Relaxed crystal structures

LaICl2 (P21/m), relaxed in r2SCAN+rVV10:
{"group": "P2_1/m", "cell": {"a": 7.254, "b": 4.484, "c": 7.935, "beta": 113.79}, "sites": [["La", "2e", 0.1746, 0.25, 0.3399], ["I", "2e", 0.7502, 0.25, 0.9347], ["Cl", "2e", 0.0945, 0.25, 0.6758], ["Cl", "2e", 0.6075, 0.25, 0.4179]]}

ThOCl2 (P21/m), relaxed in r2SCAN+rVV10:
{"group": "P2_1/m", "cell": {"a": 7.753, "b": 3.95, "c": 6.938, "beta": 126.38}, "sites": [["Th", "2e", 0.1465, 0.25, 0.2822], ["O", "2e", 0.8625, 0.25, 0.8886], ["Cl", "2e", 0.1427, 0.25, 0.7294], ["Cl", "2e", 0.5515, 0.25, 0.3382]]}

HfOCl2 (P21/m), relaxed in r2SCAN+rVV10:
{"group": "P2_1/m", "cell": {"a": 7.385, "b": 3.38, "c": 8.272, "beta": 133.13}, "sites": [["Hf", "2e", 0.1248, 0.25, 0.2282], ["O", "2e", 0.8342, 0.25, 0.8825], ["Cl", "2e", 0.1717, 0.25, 0.8058], ["Cl", "2e", 0.6119, 0.25, 0.42]]}

BiCl2F (P21/m), relaxed in r2SCAN+rVV10:
{"group": "P2_1/m", "cell": {"a": 7.541, "b": 3.943, "c": 7.24, "beta": 128.76}, "sites": [["Bi", "2e", 0.1483, 0.25, 0.3096], ["F", "2e", 0.8608, 0.25, 0.8971], ["Cl", "2e", 0.146, 0.25, 0.7453], ["Cl", "2e", 0.5486, 0.25, 0.3433]]}

KInCl2 (Fm-3m), relaxed in r2SCAN+rVV10:
{"group": "Fm-3m", "cell": {"a": 7.53}, "sites": [["In", "4a", 0, 0, 0], ["K", "4b", 0.5, 0.5, 0.5], ["Cl", "8c", 0.25, 0.25, 0.25]]}

KTlCl2 (Fm-3m), relaxed in r2SCAN+rVV10:
{"group": "Fm-3m", "cell": {"a": 7.54}, "sites": [["Tl", "4a", 0, 0, 0], ["K", "4b", 0.5, 0.5, 0.5], ["Cl", "8c", 0.25, 0.25, 0.25]]}

SbCl2F (P-1), relaxed in r2SCAN+rVV10:
{"group": "P-1", "cell": {"a": 7.758, "b": 4.324, "c": 7.416, "alpha": 91.89, "beta": 128.77, "gamma": 89.25}, "sites": [["Sb", "2i", 0.1504, 0.4333, 0.3184], ["F", "2i", 0.8487, 0.286, 0.8859], ["Cl", "2i", 0.1422, 0.2573, 0.7471], ["Cl", "2i", 0.5646, 0.2414, 0.3561]]}

KTlCl2 (I4/mmm), relaxed in r2SCAN+rVV10:
{"group": "I4/mmm", "cell": {"a": 5.33, "c": 15.063}, "sites": [["Tl", "4e", 0, 0, 0.1229], ["K", "4e", 0, 0, 0.3728], ["Cl", "4c", 0, 0.5, 0], ["Cl", "4d", 0, 0.5, 0.25]]}

KTlCl2 (Fm-3m), relaxed in r2SCAN:
{"group": "Fm-3m", "cell": {"a": 7.623}, "sites": [["Tl", "4a", 0, 0, 0], ["K", "4b", 0.5, 0.5, 0.5], ["Cl", "8c", 0.25, 0.25, 0.25]]}
